Relaxed surfaces of ZnZrF6 (R-3)

Miller indices refer to the conventional cell with roughly a = 5.5 Å, c = 13.9 Å. A slab's termination, or an adsorbate's site, needn't be the most stable one. Unless it was free, the lattice is the bulk crystal's, which may come from another functional.

A (01-12) slab (18 F, 3 Zn and 3 Zr atoms), relaxed in r2SCAN:
24
Lattice="5.3893 0 0 0 5.6184 0 0 0 26.6574" pbc="T T F"
F 4.907 0.154 7.508
F 1.312 1.83 8.991
F 1.681 4.623 9.02
Zr 0.087 0.236 9.323
Zn 2.738 3.059 9.566
F 3.936 1.516 9.718
F 4.319 4.22 9.74
F 0.492 0.322 11.356
F 2.091 3.152 11.414
F 4.289 2.101 12.916
F 3.781 4.904 12.932
Zn 0 0.449 13.329
Zr 2.695 3.258 13.329
F 1.609 1.612 13.725
F 1.101 4.415 13.742
F 3.299 3.364 15.244
F 4.898 0.576 15.302
F 1.07 2.296 16.918
F 1.453 5 16.939
Zn 2.652 3.457 17.092
Zr 5.302 0.661 17.335
F 3.708 1.893 17.637
F 4.077 4.686 17.666
F 0.482 0.744 19.15

A (01-12) slab (18 F, 3 Zn and 3 Zr atoms), relaxed in r2SCAN with the first 8 atoms held:
24
Lattice="5.3893 0 0 0 5.6184 0 0 0 25.0986" pbc="T T F"
F 1.086 1.879 11.386
F 1.612 4.693 11.392
Zr 0 0.224 11.769
Zn 2.695 3.034 11.769
F 3.777 1.374 12.146
F 4.304 4.188 12.151
F 0.527 0.333 13.711
F 2.168 3.15 13.712
F 3.624 1.527 7.186
F 3.648 4.376 7.184
F 0.95 1.579 7.516
F 0.974 4.375 7.513
Zn 4.94 0.156 7.815
Zr 2.372 2.965 7.902
F 3.225 2.936 9.625
F 4.832 0.13 9.683
F 4.162 1.925 15.074
F 3.93 4.709 15.077
Zr 2.747 3.203 15.804
Zn 5.281 0.399 15.883
F 1.423 1.687 16.005
F 1.214 4.521 15.986
F 4.277 0.548 17.413
F 3.47 3.33 17.536

A (01-12) slab (18 F, 3 Zn and 3 Zr atoms), relaxed in r2SCAN with the first 8 atoms held:
24
Lattice="5.3893 0 0 0 5.6184 0 0 0 25.0986" pbc="T T F"
F 1.086 1.879 11.386
F 1.612 4.693 11.392
Zr 0 0.224 11.769
Zn 2.695 3.034 11.769
F 3.777 1.374 12.146
F 4.304 4.188 12.151
F 0.527 0.333 13.711
F 2.168 3.15 13.712
F 3.611 1.514 7.201
F 3.649 4.375 7.192
F 0.935 1.587 7.517
F 0.971 4.38 7.507
Zn 4.938 0.154 7.816
Zr 2.365 2.966 7.907
F 3.224 2.943 9.63
F 4.837 0.125 9.685
F 4.168 1.929 15.091
F 3.918 4.723 15.089
Zr 2.743 3.208 15.805
Zn 5.286 0.403 15.877
F 1.437 1.674 15.997
F 1.199 4.51 15.981
F 4.354 0.535 17.452
F 3.433 3.323 17.548
